Relaxed surfaces of AgHg2BS4 (Pmn21)

Miller indices refer to the conventional cell with roughly a = 7.9 Å, b = 6.7 Å, c = 6.5 Å. A slab's termination, or an adsorbate's site, needn't be the most stable one. Unless it was free, the lattice is the bulk crystal's, which may come from another functional.

A (010) slab (4 Ag, 4 B, 8 Hg and 16 S atoms), relaxed in r2SCAN+rVV10:
32
Lattice="6.4284 0 0 0 7.7409 0 0 0 25.2553" pbc="T T F"
S 5.891 2.28 7.06
S 5.891 5.461 7.06
Hg 3.645 1.923 7.83
Hg 3.645 5.818 7.83
S 1.941 3.87 7.907
B 6.426 3.87 8.015
Ag 6.326 0 8.174
S 2.395 0 8.836
S 5.712 3.87 9.84
Ag 3.151 3.87 10.213
S 5.12 0 10.538
B 3.186 0 10.615
Hg 0.144 1.979 11.269
Hg 0.144 5.762 11.269
S 2.622 1.637 11.475
S 2.622 6.104 11.475
S 5.836 2.234 13.78
S 5.836 5.507 13.78
Hg 3.358 1.891 13.986
Hg 3.358 5.85 13.986
B 6.4 3.87 14.641
S 1.906 3.87 14.718
Ag 6.365 0 15.042
S 2.498 0 15.416
S 5.609 3.87 16.419
Ag 3.112 3.87 17.081
B 3.212 0 17.241
S 5.156 0 17.348
Hg 0.431 1.947 17.425
Hg 0.431 5.794 17.425
S 2.676 1.59 18.196
S 2.676 6.151 18.196

A (210) slab (8 Ag, 8 B, 16 Hg and 32 S atoms), relaxed in r2SCAN+rVV10 with the first 32 atoms held:
64
Lattice="6.4284 0 0 0 15.2723 0 0 0 26.1223" pbc="T T F"
S 2.658 4.944 10.536
Hg 0.195 12.285 10.66
B 0.02 0.882 10.758
S 1.949 0.885 10.76
Hg 0.195 4.589 10.761
Ag 6.396 8.74 10.889
S 2.48 9.145 11.126
S 2.658 12.261 11.079
S 5.694 2.415 11.66
S 5.872 14.571 11.707
Ag 3.181 2.82 11.897
Hg 3.409 6.971 12.025
B 3.234 10.678 12.028
S 5.163 10.674 12.026
Hg 3.409 14.547 12.126
S 5.872 6.616 12.249
S 2.658 10.618 13.873
Hg 0.195 2.687 13.996
B 0.02 6.556 14.094
S 1.949 6.56 14.097
Hg 0.195 10.264 14.098
Ag 6.396 14.414 14.225
S 2.658 2.663 14.415
S 2.48 14.819 14.463
S 5.872 4.973 15.044
S 5.694 8.09 14.996
Ag 3.181 8.494 15.234
B 3.234 1.08 15.365
S 5.163 1.076 15.362
Hg 3.409 12.645 15.361
Hg 3.409 4.949 15.463
S 5.872 12.29 15.586
S 2.879 14.488 7.036
S 1.886 10.646 7.268
S 2.617 3.662 7.534
S 2.753 6.66 7.718
Hg 0.648 14.307 7.88
B 0.24 10.602 7.961
Hg 0.369 6.746 8.099
Ag 0.381 2.915 8.178
S 5.696 12.138 8.226
Hg 3.091 1.352 8.258
S 5.758 9.069 8.411
S 5.208 4.941 8.567
Ag 3.157 12.553 8.625
B 3.235 5.054 8.684
Hg 3.174 9.035 8.683
S 5.724 0.87 8.973
S 2.51 1.092 17.15
Hg 6.388 8.2 17.439
B 0.021 12.18 17.438
Ag 6.371 4.681 17.498
S 1.994 12.293 17.555
S 2.544 8.165 17.711
Hg 6.305 0.61 17.864
S 2.481 5.096 17.896
Ag 3.595 14.319 17.944
Hg 3.583 10.488 18.024
Hg 3.862 2.927 18.242
B 3.454 6.632 18.162
S 5.967 10.574 18.405
S 5.831 13.572 18.589
S 5.101 6.588 18.854
S 6.093 2.746 19.086

A (010) slab (4 Ag, 4 B, 8 Hg and 16 S atoms), relaxed in r2SCAN+rVV10:
32
Lattice="6.4284 0 0 0 7.7409 0 0 0 26.5132" pbc="T T F"
S 6.005 3.87 6.952
S 5.135 0 7.911
Ag 3.717 3.87 8.051
B 3.434 0 8.487
Hg 6.335 2.145 8.631
Hg 6.335 5.596 8.631
S 2.583 1.615 8.76
S 2.583 6.126 8.76
S 5.834 2.239 11.165
S 5.834 5.502 11.165
Hg 3.343 1.944 11.261
Hg 3.343 5.797 11.261
B 6.405 3.87 12.037
S 1.904 3.87 12.071
Ag 0.002 0 12.248
S 2.486 0 12.674
S 5.701 3.87 13.839
Ag 3.217 3.87 14.265
S 5.118 0 14.442
B 3.191 0 14.476
S 2.619 1.632 15.348
Hg 0.129 1.926 15.253
Hg 0.129 5.815 15.253
S 2.619 6.109 15.348
S 5.797 2.255 17.753
S 5.797 5.486 17.753
Hg 3.121 1.725 17.882
Hg 3.121 6.016 17.882
B 0.22 3.87 18.026
Ag 0.502 0 18.462
S 1.921 3.87 18.602
S 2.791 0 19.562

A (100) slab (4 Ag, 4 B, 8 Hg and 16 S atoms), relaxed in r2SCAN+rVV10 with the first 14 atoms held:
32
Lattice="6.4284 0 0 0 6.5826 0 0 0 29.9996" pbc="T T F"
S 5.872 4.446 11.444
S 5.694 0.526 13.065
Ag 3.181 0.995 13.065
B 0.02 5.329 13.065
S 1.949 5.334 13.065
S 5.872 4.446 14.685
Hg 0.195 1.945 14.941
Hg 3.409 4.638 15.059
S 2.658 2.136 15.314
S 5.163 1.249 16.935
B 3.234 1.253 16.935
Ag 6.396 5.587 16.935
S 2.48 6.057 16.935
S 2.658 2.136 18.556
S 2.934 2.691 7.723
Hg 0.644 2.453 8.112
S 2.734 6.298 8.843
S 5.301 1.265 9.145
B 3.337 1.513 9.163
Ag 0.504 5.884 9.769
Hg 3.289 4.803 10.744
S 2.831 2.255 10.901
Hg 0.353 2.022 11.372
Hg 3.567 4.56 18.628
S 6.045 4.327 19.098
Hg 0.075 1.779 19.255
Ag 3.718 0.699 20.231
B 0.123 5.07 20.837
S 2.087 5.318 20.855
S 5.949 0.285 21.157
Hg 3.858 4.129 21.888
S 6.148 3.891 22.277

A (100) slab (6 Ag, 6 B, 12 Hg and 24 S atoms), relaxed in r2SCAN+rVV10 with the first 21 atoms held:
48
Lattice="6.4284 0 0 0 6.5826 0 0 0 36.002" pbc="T T F"
S 5.872 4.446 13.32
S 5.694 0.526 14.941
Ag 3.181 0.995 14.941
B 0.02 5.329 14.941
S 1.949 5.334 14.941
S 5.872 4.446 16.562
Hg 0.195 1.945 16.817
Hg 3.409 4.638 16.935
S 2.658 2.136 17.191
S 5.163 1.249 18.811
B 3.234 1.253 18.811
Ag 6.396 5.587 18.811
S 2.48 6.057 18.811
S 2.658 2.136 20.432
Hg 3.409 4.638 20.688
Hg 0.195 1.945 20.806
S 5.872 4.446 21.061
S 5.694 0.526 22.682
Ag 3.181 0.995 22.682
B 0.02 5.329 22.682
S 1.949 5.334 22.682
S 5.816 0.59 6.984
S 1.87 5.31 7.034
Ag 3.451 0.607 7.669
B 0.22 5.697 7.669
Hg 0.086 2.111 8.861
S 5.834 4.601 8.916
Hg 3.241 4.583 9.056
S 2.575 2.134 9.457
S 5.147 1.358 10.978
B 3.219 1.271 11.075
S 2.507 6.055 11.055
Ag 6.416 5.749 11.207
S 2.647 2.134 12.7
Hg 3.406 4.635 12.941
Hg 0.17 1.913 13.019
S 5.846 4.431 24.291
Hg 0.196 1.9 24.592
Hg 3.366 4.706 24.713
S 2.68 2.165 24.903
S 5.191 1.206 26.623
B 3.245 1.339 26.557
Ag 6.346 5.453 26.564
S 2.455 6.129 26.61
Hg 0.237 2.742 28.007
Hg 3.711 4.54 28.116
S 2.662 2.196 28.167
S 5.93 4.829 29.026

A (110) slab (8 Ag, 8 B, 16 Hg and 32 S atoms), relaxed in r2SCAN+rVV10 with the first 22 atoms held:
64
Lattice="6.4284 0 0 0 10.1613 0 0 0 33.4675" pbc="T T F"
S 2.658 6.883 13.55
B 3.234 5.076 13.927
S 5.163 5.073 13.924
B 0.02 0.504 14.525
S 1.949 0.507 14.529
S 5.872 8.858 14.903
Hg 3.409 8.698 15.291
Hg 0.195 4.005 15.746
S 2.658 4.414 15.65
S 5.694 1.657 15.881
Ag 3.181 1.96 16.238
Ag 6.396 7.884 17.229
S 2.48 8.188 17.587
Hg 3.409 5.839 17.722
S 5.872 5.431 17.817
Hg 0.195 1.146 18.177
S 2.658 0.986 18.565
B 3.234 9.34 18.942
S 5.163 9.337 18.939
B 0.02 4.768 19.54
S 1.949 4.771 19.544
S 5.872 2.961 19.917
S 2.54 9.962 7.382
S 5.785 6.671 7.756
Hg 3.813 7.995 7.816
Ag 0.349 8.964 7.792
S 2.709 2.649 8.447
S 5.206 0.769 8.674
B 3.226 0.854 8.851
Hg 0.314 2.717 8.863
S 1.893 6.422 9.345
B 6.415 6.338 9.554
Hg 3.267 4.518 10.192
S 5.791 4.612 10.159
S 2.713 0.121 10.576
Hg 0.208 9.96 10.705
S 5.692 7.594 10.854
Ag 3.15 7.716 11.135
Ag 0.034 3.532 12.392
Hg 3.354 1.546 12.638
S 2.512 3.917 12.566
S 5.846 1.13 12.795
Hg 0.183 7.05 13.15
Hg 3.397 2.794 20.318
S 2.631 8.715 20.673
Hg 0.139 8.299 20.829
S 5.726 5.928 20.902
Ag 3.248 6.313 21.075
Ag 6.365 2.128 22.332
S 2.478 2.25 22.614
Hg 3.423 10.045 22.763
S 5.927 9.723 22.892
S 2.577 5.233 23.309
Hg 0.053 5.326 23.276
B 3.201 3.506 23.913
S 5.107 3.422 24.122
Hg 3.528 7.127 24.605
B 0.011 8.99 24.617
S 1.992 9.075 24.794
S 5.923 7.195 25.021
Ag 3.563 0.88 25.676
Hg 0.598 1.849 25.651
S 2.571 3.173 25.712
S 5.754 10.044 26.086

A (010) slab (6 Ag, 6 B, 12 Hg and 24 S atoms), relaxed in r2SCAN+rVV10 with the first 16 atoms held:
48
Lattice="6.4284 0 0 0 7.7409 0 0 0 31.8379" pbc="T T F"
S 5.872 2.25 13.783
S 5.872 5.491 13.783
Hg 3.409 1.876 13.974
Hg 3.409 5.865 13.974
B 0.02 3.87 14.666
S 1.949 3.87 14.67
Ag 6.396 0 14.924
S 2.48 0 15.393
S 5.694 3.87 16.445
Ag 3.181 3.87 16.914
B 3.234 0 17.172
S 5.163 0 17.168
Hg 0.195 1.994 17.864
Hg 0.195 5.747 17.864
S 2.658 1.621 18.055
S 2.658 6.12 18.055
S 5.937 2.279 7.056
S 5.937 5.461 7.056
Hg 3.688 1.921 7.819
Hg 3.688 5.82 7.819
S 1.989 3.87 7.911
B 0.044 3.87 8.011
Ag 6.362 0 8.183
S 2.437 0 8.831
S 5.76 3.87 9.836
Ag 3.202 3.87 10.215
S 5.163 0 10.546
B 3.227 0 10.609
Hg 0.186 1.984 11.28
Hg 0.186 5.757 11.28
S 2.663 1.636 11.469
S 2.663 6.105 11.469
S 5.877 2.235 20.369
S 5.877 5.506 20.369
Hg 3.4 1.886 20.558
Hg 3.4 5.855 20.558
B 0.013 3.87 21.229
S 1.949 3.87 21.292
Ag 6.417 0 21.622
S 2.545 0 22.002
S 5.651 3.87 23.007
Ag 3.148 3.87 23.655
B 3.259 0 23.827
S 5.203 0 23.927
Hg 0.474 1.95 24.019
Hg 0.474 5.791 24.019
S 2.723 1.591 24.782
S 2.723 6.15 24.782

A (120) slab (12 Ag, 12 B, 24 Hg and 48 S atoms), relaxed in r2SCAN+rVV10 with the first 32 atoms held:
96
Lattice="6.4284 0 0 0 16.8231 0 0 0 33.2304" pbc="T T F"
Ag 3.181 13.651 13.745
S 2.48 9.494 13.859
Hg 0.195 15.749 13.884
S 2.658 16.167 13.915
S 5.872 3.81 14.526
B 0.02 5.647 14.705
S 1.949 5.649 14.709
Hg 3.409 3.541 14.849
Hg 0.195 12.295 15.353
B 3.234 10.19 15.497
S 5.163 10.188 15.493
S 2.658 12.027 15.675
Hg 3.409 0.088 16.317
S 5.694 6.343 16.342
S 5.872 16.493 16.287
Ag 6.396 2.186 16.457
Ag 3.181 6.527 16.774
S 2.48 2.37 16.888
Hg 0.195 8.625 16.913
S 2.658 9.044 16.944
S 5.872 13.509 17.555
B 0.02 15.347 17.734
S 1.949 15.348 17.738
Hg 3.409 13.241 17.878
Hg 0.195 5.172 18.382
B 3.234 3.066 18.526
S 5.163 3.064 18.521
S 2.658 4.903 18.704
S 5.872 9.369 19.316
Hg 3.409 9.787 19.346
S 5.694 16.043 19.371
Ag 6.396 11.886 19.485
S 5.788 3.765 7.041
Hg 3.871 5.078 7.502
S 2.546 7.045 7.685
Ag 0.401 5.898 7.778
S 1.884 3.035 8.431
S 5.877 0.978 8.516
B 6.403 2.807 8.638
Hg 3.542 1.336 8.967
S 5.208 7.586 9.204
B 3.228 7.628 9.398
S 2.703 9.462 9.528
Hg 0.295 9.403 9.948
S 5.904 13.681 10.109
S 5.695 3.693 10.251
Ag 6.401 16.205 10.45
Ag 3.136 3.911 10.532
Hg 3.767 14.596 10.644
Hg 0.168 6.006 10.843
S 2.688 6.441 10.841
S 2.45 16.625 10.836
S 1.953 12.811 11.635
Hg 3.284 10.681 11.735
S 5.808 10.911 11.693
B 0.033 12.754 11.684
Hg 0.174 2.583 12.329
B 3.211 0.507 12.474
S 5.148 0.488 12.466
S 2.651 2.35 12.616
S 5.851 6.757 13.228
Hg 3.36 7.218 13.231
S 5.701 13.48 13.318
Ag 6.41 9.201 13.513
Ag 3.196 16.336 19.717
S 2.487 12.057 19.912
Hg 0.146 1.495 20
S 2.637 1.957 20.003
S 5.865 6.363 20.614
S 1.934 8.226 20.764
B 6.426 8.206 20.756
Hg 3.388 6.13 20.901
B 3.248 12.782 21.546
S 2.594 14.625 21.538
Hg 0.07 14.856 21.495
S 5.167 12.725 21.595
S 5.902 2.272 22.39
Hg 3.382 2.707 22.387
S 5.665 8.911 22.394
Hg 0.553 10.94 22.587
Ag 6.351 4.803 22.699
Ag 3.187 9.332 22.781
S 2.48 5.02 22.98
S 2.689 11.855 23.122
Hg 3.509 16.134 23.282
S 5.917 16.074 23.703
B 0.014 1.085 23.832
S 1.994 1.128 24.026
Hg 0.328 7.378 24.264
B 3.189 5.906 24.592
S 2.663 7.735 24.715
S 5.099 5.678 24.799
S 5.76 1.668 25.545
Ag 3.615 2.815 25.453
Hg 0.657 3.635 25.729
S 2.574 4.948 26.189
